Relaxed crystal structures

MnNi3 (Pm-3m), relaxed in PBE:
{"group": "Pm-3m", "cell": {"a": 3.566}, "sites": [["Mn", "1a", 0, 0, 0], ["Ni", "3c", 0, 0.5, 0.5]]}

MnNiSb (F-43m), relaxed in PBE:
{"group": "F-43m", "cell": {"a": 5.909}, "sites": [["Mn", "4a", 0, 0, 0], ["Sb", "4b", 0.5, 0.5, 0.5], ["Ni", "4c", 0.25, 0.25, 0.25]]}

MnNiSi (Pnma), relaxed in PBE:
{"group": "Pnma", "cell": {"a": 5.85, "b": 3.56, "c": 6.897}, "sites": [["Mn", "4c", 0.0316, 0.25, 0.6725], ["Ni", "4c", 0.1432, 0.25, 0.0587], ["Si", "4c", 0.2579, 0.25, 0.3706]]}

Ni2MnAl (Fm-3m), relaxed in PBE:
{"group": "Fm-3m", "cell": {"a": 5.791}, "sites": [["Mn", "4a", 0, 0, 0], ["Al", "4b", 0.5, 0.5, 0.5], ["Ni", "8c", 0.25, 0.25, 0.25]]}

MnNiAs (F-43m), relaxed in PBE:
{"group": "F-43m", "cell": {"a": 5.635}, "sites": [["Mn", "4a", 0, 0, 0], ["As", "4b", 0.5, 0.5, 0.5], ["Ni", "4c", 0.25, 0.25, 0.25]]}

MnNiAs (Pnma), relaxed in PBE:
{"group": "Pnma", "cell": {"a": 6.01, "b": 3.759, "c": 7.093}, "sites": [["Mn", "4c", 0.0325, 0.25, 0.6762], ["Ni", "4c", 0.1462, 0.25, 0.058], ["As", "4c", 0.2564, 0.25, 0.3735]]}

Mn2Ni2GeAs (P-4m2), relaxed in PBE:
{"group": "P-4m2", "cell": {"a": 3.955, "c": 5.611}, "sites": [["As", "1a", 0, 0, 0], ["Ge", "1c", 0.5, 0.5, 0.5], ["Mn", "1b", 0.5, 0.5, 0], ["Mn", "1d", 0, 0, 0.5], ["Ni", "2g", 0, 0.5, 0.2471]]}

MnNiAs (P-62m), relaxed in PBE:
{"group": "P-62m", "cell": {"a": 6.139, "c": 3.669}, "sites": [["Mn", "3g", 0.5908, 0, 0.5], ["Ni", "3f", 0.2515, 0, 0], ["As", "2c", "1/3", "2/3", 0], ["As", "1b", 0, 0, 0.5]]}
